Relaxed structures from a DFT study of Al in place of Hf paired with a vacancy of O at the 180° domain wall on (100) in polar orthorhombic (Pca21) HfO2

They can include metastable forms and reference structures, such as a clean host or a free molecule. Learned potentials proposed many of the starting structures, and made any amorphous part.

The defect with the wall at one place (AlHf63O127, charge +1), relaxed in r2SCAN+rVV10:
191
Lattice="5.0433 5.0175 0 -5.0433 5.0175 0 0.0001 -0.3324 41.897" pbc="T T T"
O -1.303 3.921 0.104
O 3.741 3.921 0.106
O -3.863 6.106 0.481
O 1.181 6.106 0.481
Hf -0.236 2.438 1.142
Hf -0.236 7.455 1.143
Hf -2.715 4.756 1.478
Hf 2.328 4.755 1.479
O -1.048 5.84 2.084
O 3.995 5.84 2.084
O 1.056 3.382 2.482
O 1.057 8.4 2.482
O -1.476 3.413 2.72
O -1.475 8.431 2.72
O -3.499 5.763 3.19
O 1.543 5.763 3.19
Hf -0.216 4.754 3.765
Hf -0.216 9.772 3.765
Hf 2.319 2.391 4.096
Hf 2.319 7.409 4.096
O -0.934 1.401 4.653
O -0.934 6.419 4.653
O 1.058 3.755 5.123
O 1.058 8.772 5.123
O -1.46 3.756 5.337
O 3.583 3.756 5.337
O -3.435 6.409 5.837
O 1.608 6.409 5.837
Hf -0.201 2.385 6.386
Hf -0.201 7.403 6.386
Hf -2.717 4.726 6.717
Hf 2.326 4.726 6.717
O -0.9 5.706 7.257
O 4.143 5.706 7.257
O 1.077 3.345 7.757
O 1.077 8.363 7.757
O -1.447 3.346 7.96
O -1.447 8.363 7.96
O -3.423 5.698 8.467
O 1.62 5.698 8.467
Hf -0.183 4.696 9.004
Hf -0.183 9.713 9.004
Hf 2.337 2.362 9.337
Hf 2.337 7.38 9.337
O -0.902 1.355 9.885
O -0.902 6.372 9.885
O 1.079 3.711 10.383
O 1.079 8.729 10.383
O -1.437 3.706 10.597
O 3.606 3.706 10.598
O -3.424 6.361 11.07
O 1.619 6.361 11.07
Hf -0.177 2.322 11.626
Hf -0.177 7.339 11.626
Hf -2.706 4.689 11.957
Hf 2.337 4.689 11.957
O -0.933 5.681 12.539
O 4.11 5.681 12.539
O 1.097 3.312 12.994
O 1.097 8.33 12.994
O -1.422 3.291 13.237
O -1.421 8.308 13.237
O -3.526 5.73 13.641
O 1.517 5.73 13.64
Hf -0.135 4.632 14.247
Hf -0.135 9.649 14.247
Hf 2.354 2.306 14.577
Hf 2.354 7.323 14.577
O -1.29 5.957 15.249
O 3.753 5.957 15.248
O -3.77 3.763 15.613
O 1.274 3.764 15.614
O -1.223 3.491 15.859
O -1.223 8.509 15.861
O 1.345 1.303 16.237
O 1.345 6.32 16.237
Hf -2.306 4.95 16.866
Hf 2.739 4.952 16.867
Hf 0.181 2.628 17.196
Hf 0.182 7.646 17.198
O -1.46 1.518 17.844
O -1.462 6.533 17.848
O -3.571 3.961 18.235
O 1.473 3.96 18.237
O -1.049 3.945 18.48
O 3.997 3.942 18.482
O 0.984 1.576 18.945
O 0.982 6.592 18.944
Hf -2.288 2.56 19.488
Hf -2.287 7.577 19.485
Hf -4.816 4.936 19.822
Hf 0.228 4.929 19.816
O -1.555 5.923 20.428
O 3.471 5.906 20.408
O 1.489 3.549 20.881
O -3.558 3.551 20.872
O -1.027 3.532 21.089
O -1.035 8.553 21.094
O 0.959 0.887 21.596
O 0.957 5.891 21.592
Hf -2.283 4.888 22.113
Hf 2.751 4.884 22.106
Hf 0.256 2.579 22.448
Hf 0.23 7.572 22.431
O -1.533 1.536 23.002
O -1.564 6.551 23.064
O -3.544 3.888 23.497
O 1.513 3.905 23.537
O -1.022 3.933 23.71
O 4.016 3.891 23.716
O 0.958 1.545 24.228
O 0.96 6.561 24.189
Hf -2.254 2.486 24.678
Hf -2.27 7.546 24.754
Hf -4.813 4.859 25.045
Hf 0.256 4.924 25.106
O 3.45 5.78 25.619
O -1.568 5.883 25.771
O -3.515 3.49 26.076
O 1.515 3.544 26.153
O -1.021 3.416 26.25
O -0.92 8.422 26.419
O 0.987 0.863 26.784
O 0.929 5.973 26.833
Hf -2.381 4.679 27.23
Hf 2.759 4.816 27.359
Al 0.387 7.584 27.581
Hf 0.225 2.51 27.666
O -1.505 1.46 28.259
O -3.687 3.817 28.603
O -1.147 3.95 28.82
O 1.409 3.891 28.758
O -1.138 8.611 28.885
O 1.057 1.443 29.32
O 0.787 6.572 29.28
Hf -2.427 2.519 29.903
Hf 2.597 2.611 30.115
Hf -4.942 4.833 30.199
Hf 0.141 4.932 30.241
O 3.321 5.813 30.74
O -1.658 5.88 30.686
O -3.683 3.52 31.251
O -1.156 3.496 31.446
O 1.354 3.541 31.369
O -1.138 8.565 31.548
O 0.836 0.866 31.922
O 0.848 5.899 31.969
Hf -2.409 4.857 32.516
Hf 2.644 4.892 32.597
Hf 0.116 2.53 32.898
Hf 0.124 7.549 32.904
O -1.687 1.555 33.39
O -1.704 6.555 33.355
O -3.652 3.902 33.894
O 1.382 3.9 33.934
O -1.139 3.894 34.092
O 3.902 3.878 34.132
O 0.831 1.522 34.593
O 0.838 6.547 34.606
Hf -2.386 2.528 35.184
Hf 2.648 2.509 35.181
Hf 0.136 4.848 35.513
Hf -4.911 4.853 35.517
O -1.678 5.838 36.014
O 3.366 5.847 36.018
O -3.651 3.477 36.529
O 1.393 3.469 36.537
O -1.125 3.487 36.739
O -1.126 8.506 36.75
O 0.869 0.823 37.205
O 0.867 5.837 37.205
Hf -2.387 4.844 37.804
Hf 2.655 4.843 37.805
Hf 0.149 2.478 38.139
Hf 0.146 7.494 38.137
O -1.616 1.479 38.666
O -1.617 6.496 38.665
O -3.639 3.829 39.146
O 1.405 3.83 39.151
O -1.126 3.854 39.383
O 3.917 3.853 39.387
O 0.982 1.394 39.771
O 0.981 6.412 39.772
Hf -2.401 2.488 40.42
Hf 2.643 2.488 40.422
Hf -4.879 4.803 40.759
Hf 0.165 4.803 40.759
O -1.247 1.138 41.374
O -1.247 6.155 41.374
O 1.235 3.318 41.764
O 1.236 8.336 41.762

The defect with the wall at one place (AlHf63O127, charge +1), relaxed in r2SCAN+rVV10:
191
Lattice="5.0433 5.0175 0 -5.0433 5.0175 0 0.0001 -0.3324 41.897" pbc="T T T"
O -1.25 3.901 0.13
O 3.792 3.901 0.131
O -3.816 6.096 0.499
O 1.228 6.095 0.5
Hf -0.16 2.448 1.136
Hf -0.158 7.468 1.136
Hf -2.643 4.778 1.459
Hf 2.4 4.778 1.461
O -0.998 5.885 2.121
O 4.043 5.882 2.115
O 1.116 3.441 2.503
O 1.118 8.459 2.495
O -1.406 3.46 2.744
O -1.404 8.475 2.748
O -3.438 5.83 3.205
O 1.602 5.83 3.206
Hf -0.163 4.837 3.747
Hf 4.884 4.84 3.752
Hf 2.37 2.466 4.077
Hf 2.373 7.483 4.08
O -0.872 1.495 4.675
O -0.893 6.489 4.698
O 1.117 3.85 5.14
O 1.122 8.866 5.12
O -1.402 3.872 5.357
O 3.636 3.863 5.354
O -3.398 6.527 5.858
O 1.642 6.504 5.851
Hf -0.144 2.521 6.371
Hf -0.142 7.532 6.364
Hf 2.354 4.817 6.696
Hf -2.656 4.862 6.701
O -0.902 0.848 7.263
O -0.875 5.896 7.355
O 1.126 8.532 7.718
O 1.112 3.492 7.798
O -1.385 3.516 7.963
O -1.399 8.499 7.991
O 1.639 5.842 8.464
O -3.362 5.866 8.491
Hf 4.88 4.901 8.943
Hf -0.154 4.88 9.021
Hf 2.406 7.503 9.253
Hf 2.402 2.526 9.392
O -0.867 1.551 9.856
O -3.926 3.857 10.242
O -0.852 6.516 10.155
O 1.126 3.888 10.404
O -1.436 3.93 10.601
O 3.709 3.89 10.632
O 1.63 6.594 11.049
O 1.565 1.509 11.087
Al 0.093 7.699 11.195
Hf -0.212 2.539 11.602
Hf -2.911 4.763 11.864
Hf 2.325 4.856 11.943
O -1.028 0.971 12.542
O 0.808 8.492 12.745
O 0.957 3.482 13.031
O -1.555 3.791 13.179
O 3.401 3.643 13.306
O -3.445 5.809 13.61
O 1.424 5.891 13.609
Hf 4.791 4.819 14.212
Hf -0.153 4.776 14.392
Hf 2.282 2.47 14.548
Hf 2.32 7.476 14.519
O -0.965 6.511 14.954
O -0.948 1.525 15.076
O 1.065 8.834 15.497
O 1.072 3.843 15.663
O -1.467 3.825 15.834
O 3.588 3.842 15.84
O 1.582 6.484 16.231
O 1.561 1.472 16.286
Hf -0.196 7.524 16.835
Hf -0.219 2.484 16.901
Hf -2.73 4.843 17.185
Hf 2.323 4.828 17.223
O -0.93 0.81 17.714
O -0.911 5.83 17.654
O 1.055 3.468 18.241
O 1.049 8.498 18.178
O -1.467 3.493 18.427
O 3.583 3.481 18.427
O -3.424 5.835 18.917
O 1.599 5.857 18.905
Hf -0.211 4.86 19.483
Hf 4.838 4.851 19.489
Hf 2.315 2.514 19.823
Hf 2.321 7.531 19.821
O -0.907 1.535 20.32
O -0.905 6.556 20.316
O -3.977 3.895 20.829
O 1.062 3.91 20.841
O -1.461 3.892 21.036
O 3.584 3.891 21.038
O 1.605 1.544 21.538
O 1.611 6.562 21.536
Hf -0.198 2.552 22.106
Hf -0.195 7.566 22.104
Hf -2.718 4.882 22.436
Hf 2.324 4.881 22.437
O -0.914 0.868 22.95
O -0.914 5.884 22.947
O 1.065 3.526 23.46
O 1.065 8.546 23.454
O -1.452 3.539 23.669
O 3.592 3.538 23.669
O -3.439 5.9 24.135
O 1.601 5.902 24.134
Hf -0.195 4.921 24.724
Hf 4.849 4.922 24.722
Hf -2.724 2.553 25.053
Hf 2.32 2.554 25.053
O -0.952 1.565 25.599
O -0.951 6.583 25.599
O -3.966 3.934 26.063
O 1.078 3.935 26.066
O -1.443 3.951 26.305
O 3.601 3.952 26.305
O 1.491 1.512 26.698
O 1.492 6.529 26.697
Hf -0.155 2.615 27.34
Hf -0.155 7.633 27.34
Hf -2.713 4.942 27.667
Hf 2.33 4.941 27.668
O -1.32 1.292 28.307
O -1.32 6.31 28.307
O 1.244 3.486 28.679
O 1.243 8.503 28.679
O -1.255 3.754 28.923
O 3.789 3.754 28.923
O -3.734 5.95 29.286
O 1.309 5.951 29.285
Hf -2.34 2.301 29.954
Hf -2.34 7.318 29.954
Hf 0.148 4.628 30.28
Hf 0.148 9.646 30.28
O -1.503 5.727 30.897
O 3.54 5.727 30.897
O 1.432 3.286 31.295
O 1.432 8.304 31.294
O -1.088 3.308 31.538
O -1.088 8.326 31.538
O -4.098 5.678 31.99
O 0.946 5.678 31.99
Hf -2.329 4.685 32.569
Hf 2.714 4.685 32.569
Hf 0.184 2.316 32.897
Hf 0.184 7.333 32.897
O -1.608 1.336 33.465
O -1.608 6.354 33.465
O -3.604 3.702 33.928
O 1.439 3.702 33.928
O -1.077 3.706 34.148
O 3.966 3.706 34.148
O 0.914 1.348 34.636
O 0.914 6.366 34.636
Hf -2.336 2.361 35.188
Hf -2.336 7.378 35.188
Hf -4.856 4.692 35.513
Hf 0.187 4.691 35.513
O -1.603 5.707 36.071
O 3.44 5.707 36.071
O -3.594 3.349 36.558
O 1.449 3.349 36.559
O -1.077 3.35 36.78
O -1.077 8.368 36.78
O 0.921 0.7 37.242
O 0.921 5.717 37.242
Hf -2.329 4.74 37.804
Hf 2.714 4.739 37.804
Hf 0.204 2.371 38.132
Hf 0.204 7.388 38.132
O -1.561 1.373 38.719
O -1.562 6.39 38.72
O -3.595 3.744 39.168
O 1.448 3.744 39.169
O -1.075 3.768 39.413
O 3.968 3.767 39.413
O 1.034 1.329 39.809
O 1.034 6.346 39.809
Hf -2.355 2.422 40.421
Hf 2.689 2.421 40.422
Hf -4.842 4.752 40.745
Hf 0.202 4.752 40.746
O -1.192 1.104 41.426
O -1.192 6.12 41.428
O 1.293 3.303 41.783
O 1.293 8.322 41.78

The defect with the wall at one place (AlHf63O127, charge +1), relaxed in r2SCAN+rVV10:
191
Lattice="5.0433 5.0175 0 -5.0433 5.0175 0 0.0001 -0.3324 41.897" pbc="T T T"
O -1.281 3.908 0.116
O 3.762 3.907 0.116
O -3.842 6.093 0.495
O 1.202 6.093 0.495
Hf -0.212 2.426 1.144
Hf -0.212 7.444 1.144
Hf -2.691 4.744 1.48
Hf 2.353 4.744 1.48
O -1.026 5.831 2.099
O 4.018 5.831 2.099
O 1.081 3.374 2.493
O 1.081 8.391 2.492
O -1.45 3.403 2.731
O -1.45 8.421 2.731
O -3.474 5.753 3.204
O 1.569 5.753 3.204
Hf -0.191 4.748 3.766
Hf -0.191 9.765 3.766
Hf 2.344 2.384 4.097
Hf 2.344 7.401 4.097
O -0.909 1.393 4.667
O -0.909 6.41 4.667
O 1.084 3.747 5.134
O 1.084 8.764 5.133
O -1.434 3.751 5.348
O 3.609 3.75 5.348
O 1.634 6.404 5.85
O -3.409 6.404 5.85
Hf -0.175 2.379 6.388
Hf -0.174 7.397 6.387
Hf -2.691 4.719 6.718
Hf 2.352 4.719 6.718
O -0.875 5.702 7.271
O 4.168 5.702 7.27
O 1.103 3.342 7.769
O 1.104 8.36 7.767
O -1.421 3.34 7.97
O -1.42 8.357 7.971
O -3.396 5.693 8.48
O 1.646 5.693 8.479
Hf -0.156 4.694 9.005
Hf -0.156 9.712 9.005
Hf 2.363 2.36 9.339
Hf 2.363 7.377 9.337
O -0.875 1.352 9.898
O -0.878 6.367 9.901
O 1.105 3.709 10.396
O 1.105 8.725 10.39
O -1.41 3.706 10.608
O 3.633 3.705 10.609
O -3.398 6.361 11.085
O 1.647 6.358 11.082
Hf -0.15 2.322 11.627
Hf -0.149 7.338 11.628
Hf -2.679 4.688 11.957
Hf 2.364 4.686 11.961
O 4.139 5.682 12.55
O -0.91 5.685 12.56
O 1.125 3.311 13.012
O 1.127 8.331 12.996
O -1.392 3.293 13.246
O -1.392 8.307 13.25
O -3.489 5.726 13.66
O 1.542 5.73 13.652
Hf -0.112 4.637 14.25
Hf -0.106 9.651 14.247
Hf 2.382 2.307 14.583
Hf 2.385 7.324 14.575
O -1.239 5.975 15.29
O 3.781 5.951 15.255
O -3.747 3.762 15.607
O 1.302 3.775 15.629
O -1.195 3.489 15.875
O -1.207 8.506 15.876
O 1.392 6.329 16.248
O 1.389 1.322 16.258
Hf -2.279 4.949 16.878
Hf 2.763 4.949 16.869
Hf 0.232 2.659 17.213
Hf 0.193 7.63 17.183
O -1.383 1.491 17.858
O -1.433 6.509 17.931
O -3.563 3.946 18.198
O 1.507 3.97 18.268
O 4.009 3.917 18.495
O -1.026 3.967 18.496
O 1.021 6.585 18.913
O 1.032 1.579 18.958
Hf -2.251 2.529 19.441
Hf -2.261 7.588 19.526
Hf -4.823 4.936 19.785
Hf 0.243 5.009 19.872
O 3.46 5.849 20.414
O -1.538 5.963 20.598
O -3.506 3.598 20.76
O 1.507 3.619 20.9
O -1.025 3.461 21.029
O -0.914 8.492 21.185
O 0.992 0.933 21.533
O 0.941 6.063 21.599
Hf -2.404 4.718 21.986
Hf 2.755 4.863 22.116
Hf 0.22 2.557 22.429
Al 0.305 7.618 22.418
O -1.479 1.47 23.052
O -3.697 3.837 23.354
O 1.415 3.923 23.527
O -1.156 3.978 23.591
O -1.125 8.57 23.636
O 1.064 1.462 24.082
O 0.783 6.592 24.066
Hf -2.43 2.544 24.666
Hf 2.59 2.62 24.887
Hf -4.951 4.865 24.966
Hf 0.137 4.947 25.014
O 3.309 5.827 25.506
O -1.661 5.898 25.463
O -3.688 3.548 26.012
O 1.35 3.559 26.141
O -1.161 3.51 26.212
O -1.142 8.587 26.31
O 0.825 0.888 26.686
O 0.839 5.916 26.747
Hf -2.413 4.876 27.284
Hf 2.64 4.912 27.365
Hf 0.112 2.554 27.67
Hf 0.117 7.572 27.67
O -1.718 6.583 28.117
O -1.697 1.581 28.152
O -3.657 3.923 28.662
O 1.379 3.923 28.708
O -1.142 3.92 28.851
O 3.9 3.904 28.892
O 0.817 1.547 29.367
O 0.821 6.576 29.383
Hf -2.392 2.549 29.947
Hf 2.646 2.532 29.944
Hf -4.919 4.876 30.288
Hf 0.129 4.873 30.285
O -1.701 5.847 30.767
O 3.343 5.857 30.771
O -3.657 3.494 31.302
O 1.388 3.485 31.311
O -1.129 3.499 31.484
O -1.131 8.518 31.494
O 0.834 0.829 32.004
O 0.832 5.844 32.005
Hf 2.653 4.849 32.565
Hf -2.389 4.851 32.564
Hf 0.135 2.516 32.906
Hf 0.132 7.532 32.904
O -1.683 1.526 33.397
O -1.684 6.543 33.397
O -3.644 3.878 33.927
O 1.399 3.879 33.932
O -1.126 3.871 34.114
O 3.917 3.869 34.119
O 0.844 1.514 34.621
O 0.843 6.532 34.622
Hf -2.377 2.496 35.185
Hf 2.667 2.497 35.187
Hf -4.894 4.833 35.518
Hf 0.15 4.833 35.519
O -1.664 5.822 36.032
O 3.379 5.822 36.032
O -3.634 3.458 36.546
O 1.41 3.457 36.548
O -1.109 3.467 36.753
O -1.109 8.484 36.755
O 0.882 0.802 37.221
O 0.882 5.819 37.221
Hf -2.37 4.827 37.807
Hf 2.674 4.827 37.808
Hf 0.166 2.463 38.14
Hf 0.166 7.48 38.14
O -1.598 1.462 38.68
O -1.598 6.479 38.68
O -3.619 3.812 39.161
O 1.424 3.813 39.161
O -1.107 3.839 39.396
O 3.937 3.838 39.397
O 1 1.381 39.786
O 1 6.399 39.786
Hf -2.38 2.471 40.424
Hf 2.663 2.471 40.424
Hf -4.858 4.788 40.761
Hf 0.185 4.788 40.761
O -1.226 1.123 41.39
O -1.226 6.14 41.39
O 1.257 3.306 41.774
O 1.257 8.323 41.774

The defect with the wall at one place (AlHf63O127, charge +1), relaxed in r2SCAN+rVV10:
191
Lattice="5.0433 5.0175 0 -5.0433 5.0175 0 0.0001 -0.3324 41.897" pbc="T T T"
O -1.285 3.906 0.12
O 3.758 3.906 0.12
O -3.844 6.098 0.488
O 1.199 6.098 0.488
Hf -0.199 2.445 1.147
Hf -0.199 7.463 1.147
Hf -2.68 4.771 1.478
Hf 2.363 4.771 1.478
O -1.019 5.86 2.104
O 4.024 5.86 2.103
O 1.089 3.414 2.495
O 1.089 8.431 2.494
O -1.437 3.439 2.736
O -1.437 8.456 2.736
O -3.461 5.801 3.203
O 1.582 5.801 3.203
Hf -0.182 4.799 3.767
Hf -0.182 9.817 3.767
Hf 2.356 2.433 4.099
Hf 2.356 7.451 4.099
O -0.89 1.453 4.671
O -0.89 6.47 4.671
O 1.102 3.811 5.136
O 1.102 8.828 5.136
O -1.421 3.817 5.349
O 3.622 3.816 5.349
O -3.393 6.474 5.858
O 1.65 6.474 5.858
Hf -0.155 2.46 6.388
Hf -0.155 7.477 6.388
Hf -2.669 4.793 6.722
Hf 2.374 4.793 6.722
O -0.854 5.784 7.272
O 4.19 5.784 7.271
O 1.121 3.431 7.776
O 1.121 8.449 7.776
O -1.399 3.428 7.97
O -1.4 8.446 7.971
O -3.363 5.785 8.492
O 1.68 5.785 8.491
Hf -0.136 4.8 9.005
Hf -0.136 9.818 9.005
Hf 2.388 2.459 9.344
Hf 2.388 7.477 9.343
O -0.833 1.474 9.894
O -0.833 6.491 9.895
O -3.907 3.83 10.402
O 1.136 3.83 10.403
O -1.384 3.833 10.594
O 3.66 3.831 10.597
O -3.351 6.495 11.115
O 1.692 6.495 11.113
Hf -0.12 2.467 11.626
Hf -0.118 7.487 11.626
Hf -2.645 4.801 11.959
Hf 2.401 4.803 11.962
O -0.829 0.785 12.527
O -0.835 5.809 12.532
O 1.147 3.442 13.027
O 1.147 8.463 13.023
O -1.37 3.444 13.226
O -1.369 8.462 13.239
O -3.351 5.802 13.721
O 1.686 5.806 13.713
Hf -0.109 4.82 14.242
Hf 4.939 4.822 14.254
Hf 2.41 2.456 14.584
Hf 2.408 7.479 14.581
O -0.856 1.46 15.183
O -0.867 6.461 15.203
O -3.877 3.825 15.636
O 1.169 3.832 15.639
O 3.701 3.836 15.884
O -1.348 3.85 15.863
O -3.432 6.445 16.299
O 1.609 6.429 16.278
Hf -0.067 2.509 16.871
Hf -0.067 7.493 16.881
Hf -2.618 4.824 17.206
Hf 2.411 4.801 17.194
O -1.179 1.136 17.899
O -1.193 6.168 17.973
O 1.32 8.387 18.23
O 1.319 3.364 18.27
O -1.179 3.648 18.474
O -1.194 8.63 18.518
O 1.41 5.829 18.809
O -3.609 5.803 18.879
Hf -2.23 2.146 19.437
Hf -2.27 7.189 19.537
Hf 0.225 4.588 19.835
Hf 0.194 9.523 19.794
O 3.604 5.556 20.478
O -1.433 5.645 20.642
O 1.551 8.215 20.793
O 1.547 3.269 20.873
O -1.004 3.144 21.008
O -0.883 8.135 21.239
O -3.997 5.652 21.485
O 1.044 5.715 21.488
Hf -2.384 4.419 21.974
Hf 2.768 4.568 22.124
Al 0.472 7.277 22.259
Hf 0.22 2.223 22.413
O 3.529 6.259 23.05
O -3.733 3.575 23.312
O 1.343 3.654 23.484
O -1.196 3.755 23.586
O -1.229 8.529 23.726
O 0.74 6.348 23.952
O 1.071 1.206 24.06
Hf -2.471 2.356 24.662
Hf 2.546 2.447 24.888
Hf 0.092 4.754 24.99
Hf 0.039 9.687 24.956
O -1.672 5.732 25.457
O 3.292 5.686 25.535
O 1.314 8.39 25.989
O 1.31 3.401 26.125
O -1.202 3.347 26.206
O -1.188 8.42 26.328
O 0.806 0.738 26.684
O 0.813 5.77 26.706
Hf -2.445 4.73 27.273
Hf 2.607 4.768 27.361
Hf 0.076 2.397 27.663
Hf 0.086 7.413 27.663
O -1.743 6.427 28.12
O 3.318 6.449 28.162
O -3.691 3.778 28.648
O 1.342 3.779 28.695
O -1.172 3.78 28.849
O 3.87 3.761 28.895
O 0.793 1.411 29.365
O 0.802 6.432 29.371
Hf -2.424 2.426 29.943
Hf 2.612 2.406 29.942
Hf -4.952 4.748 30.283
Hf 0.097 4.743 30.28
O -1.723 5.731 30.766
O 3.319 5.74 30.772
O 1.361 3.373 31.307
O 1.358 8.399 31.297
O -1.161 3.385 31.485
O -1.162 8.405 31.498
O 0.805 0.722 32.001
O 0.803 5.737 31.999
Hf -2.414 4.754 32.561
Hf 2.629 4.753 32.562
Hf 0.111 2.414 32.903
Hf 0.108 7.43 32.901
O -1.71 6.448 33.398
O 3.335 6.449 33.399
O -3.67 3.788 33.923
O 1.373 3.789 33.928
O -1.147 3.782 34.115
O 3.896 3.781 34.12
O 0.826 1.43 34.621
O 0.825 6.448 34.621
Hf -2.401 2.423 35.183
Hf 2.642 2.423 35.186
Hf -4.917 4.756 35.518
Hf 0.127 4.756 35.518
O -1.68 5.756 36.033
O 3.363 5.757 36.034
O -3.652 3.396 36.546
O 1.391 3.396 36.548
O -1.131 3.404 36.757
O -1.131 8.422 36.759
O 0.862 0.745 37.221
O 0.862 5.762 37.221
Hf -2.385 4.78 37.807
Hf 2.658 4.78 37.808
Hf 0.152 2.414 38.14
Hf 0.152 7.431 38.14
O -1.613 1.415 38.689
O -1.613 6.432 38.688
O -3.637 3.777 39.159
O 1.406 3.777 39.16
O -1.119 3.8 39.4
O 3.924 3.8 39.401
O 0.99 1.353 39.788
O 0.99 6.37 39.788
Hf -2.395 2.445 40.428
Hf 2.648 2.445 40.428
Hf -4.875 4.77 40.76
Hf 0.168 4.77 40.76
O -1.228 1.118 41.403
O -1.228 6.135 41.403
O 1.255 3.308 41.775
O 1.255 8.325 41.775

The defect with the wall at one place (AlHf63O127, charge +1), relaxed in r2SCAN+rVV10:
191
Lattice="5.0433 5.0175 0 -5.0433 5.0175 0 0.0001 -0.3324 41.897" pbc="T T T"
O -1.289 3.907 0.113
O 3.754 3.907 0.113
O -3.848 6.091 0.492
O 1.195 6.091 0.492
Hf -0.219 2.424 1.14
Hf -0.219 7.441 1.14
Hf -2.697 4.741 1.477
Hf 2.347 4.741 1.477
O -1.029 5.825 2.097
O 4.015 5.825 2.097
O 1.078 3.366 2.49
O 1.078 8.384 2.49
O -1.454 3.397 2.726
O -1.454 8.414 2.727
O -3.476 5.745 3.203
O 1.567 5.745 3.203
Hf -0.192 4.737 3.763
Hf -0.192 9.754 3.763
Hf 2.346 2.374 4.094
Hf 2.346 7.391 4.094
O -0.905 1.383 4.664
O -0.905 6.401 4.664
O 1.087 3.735 5.133
O 1.087 8.752 5.133
O -1.431 3.74 5.342
O 3.612 3.74 5.342
O -3.4 6.392 5.852
O 1.643 6.392 5.852
Hf -0.17 2.365 6.384
Hf -0.169 7.383 6.383
Hf -2.684 4.703 6.716
Hf 2.359 4.703 6.716
O -0.859 5.68 7.264
O 4.184 5.68 7.264
O 1.112 3.323 7.77
O 1.112 8.341 7.769
O -1.414 3.319 7.96
O -1.414 8.337 7.96
O -3.375 5.669 8.488
O 1.668 5.669 8.487
Hf -0.145 4.672 8.998
Hf -0.145 9.69 8.998
Hf 2.381 2.34 9.338
Hf 2.38 7.357 9.337
O -0.844 1.344 9.882
O -0.844 6.361 9.883
O 1.122 3.691 10.399
O 1.122 8.708 10.398
O -1.394 3.693 10.583
O 3.65 3.693 10.585
O -3.351 6.352 11.111
O 1.692 6.352 11.111
Hf -0.133 2.309 11.616
Hf -0.132 7.327 11.618
Hf -2.654 4.651 11.954
Hf 2.391 4.652 11.956
O -0.825 5.63 12.511
O 4.219 5.629 12.51
O 1.142 3.268 13.02
O 1.142 8.287 13.017
O -1.381 3.265 13.207
O -1.38 8.284 13.213
O -3.349 5.616 13.731
O 1.694 5.617 13.731
Hf -0.114 4.616 14.235
Hf -0.112 9.638 14.238
Hf 2.405 2.286 14.573
Hf 2.406 7.306 14.571
O -0.832 1.278 15.146
O -0.833 6.287 15.151
O 1.149 3.631 15.641
O 1.149 8.647 15.635
O -1.365 3.642 15.846
O 3.68 3.627 15.854
O -3.349 6.284 16.333
O 1.691 6.278 16.329
Hf -0.103 2.246 16.865
Hf -0.1 7.256 16.855
Hf -2.629 4.612 17.198
Hf 2.411 4.601 17.192
O -0.874 5.625 17.844
O 4.185 5.603 17.804
O 1.174 8.254 18.227
O 1.181 3.229 18.255
O -1.348 3.209 18.456
O -1.341 8.229 18.499
O 1.583 5.635 18.891
O -3.441 5.69 18.931
Hf -0.048 4.519 19.467
Hf -0.045 9.551 19.468
Hf 2.433 7.2 19.802
Hf -2.529 7.233 19.856
O 3.808 5.793 20.511
O -1.175 5.814 20.611
O -3.583 3.779 20.737
O 1.426 3.727 20.867
O -1.09 3.295 21.032
O -0.968 8.343 21.195
O -3.442 6.357 21.62
O 1.466 6.448 21.554
Hf -2.315 4.701 21.957
Hf 2.816 4.855 22.099
Al 0.359 7.675 22.425
Hf 0.26 2.58 22.468
O -1.299 1.339 23.162
O -3.686 3.928 23.335
O 1.422 3.993 23.511
O -1.14 3.951 23.582
O -1.117 8.614 23.644
O 0.728 6.616 23.996
O 1.024 1.557 24.167
Hf -2.459 2.584 24.661
Hf 0.018 -0.05 24.933
Hf 2.595 2.669 24.886
Hf 0.122 4.982 25.018
O -1.682 5.927 25.44
O 3.22 5.876 25.541
O -3.722 3.581 25.974
O 1.326 3.592 26.142
O -1.192 3.542 26.195
O -1.171 8.643 26.314
O 0.768 0.904 26.704
O 0.79 5.951 26.738
Hf -2.458 4.905 27.266
Hf 2.601 4.943 27.379
Hf 0.078 2.584 27.667
Hf 0.08 7.612 27.658
O -1.763 6.617 28.098
O -1.731 1.615 28.156
O 1.34 3.95 28.712
O -3.691 3.95 28.652
O -1.179 3.955 28.84
O 3.865 3.929 28.894
O 0.782 1.577 29.368
O 0.785 6.603 29.372
Hf -2.424 2.577 29.94
Hf 2.612 2.554 29.941
Hf 0.091 -0.115 30.285
Hf 0.096 4.9 30.279
O -1.734 5.872 30.761
O 3.31 5.882 30.767
O -3.689 3.52 31.296
O 1.357 3.509 31.309
O -1.159 3.523 31.478
O -1.161 8.541 31.493
O 0.805 0.851 32.001
O 0.803 5.867 31.999
Hf -2.419 4.871 32.56
Hf 2.624 4.871 32.56
Hf 0.107 2.539 32.901
Hf 0.105 7.554 32.9
O -1.708 1.545 33.393
O -1.71 6.561 33.392
O -3.67 3.895 33.923
O 1.374 3.897 33.929
O -1.152 3.889 34.111
O 3.892 3.887 34.117
O 0.819 1.532 34.617
O 0.818 6.549 34.618
Hf -2.399 2.51 35.181
Hf 2.644 2.511 35.183
Hf -4.916 4.848 35.514
Hf 0.128 4.848 35.515
O -1.685 5.837 36.029
O 3.358 5.837 36.029
O -3.655 3.471 36.543
O 1.389 3.471 36.545
O -1.128 3.479 36.751
O -1.128 8.497 36.753
O 0.865 0.813 37.217
O 0.865 5.831 37.217
Hf -2.389 4.837 37.804
Hf 2.655 4.837 37.805
Hf 0.149 2.474 38.137
Hf 0.149 7.491 38.136
O -1.611 1.469 38.677
O -1.612 6.487 38.677
O -3.633 3.818 39.159
O 1.411 3.818 39.16
O -1.121 3.846 39.394
O 3.922 3.845 39.395
O 0.987 1.386 39.783
O 0.987 6.403 39.783
Hf -2.391 2.474 40.42
Hf 2.652 2.473 40.421
Hf -4.868 4.79 40.758
Hf 0.176 4.79 40.758
O -1.237 1.124 41.388
O -1.237 6.141 41.388
O 1.247 3.306 41.773
O 1.247 8.323 41.772
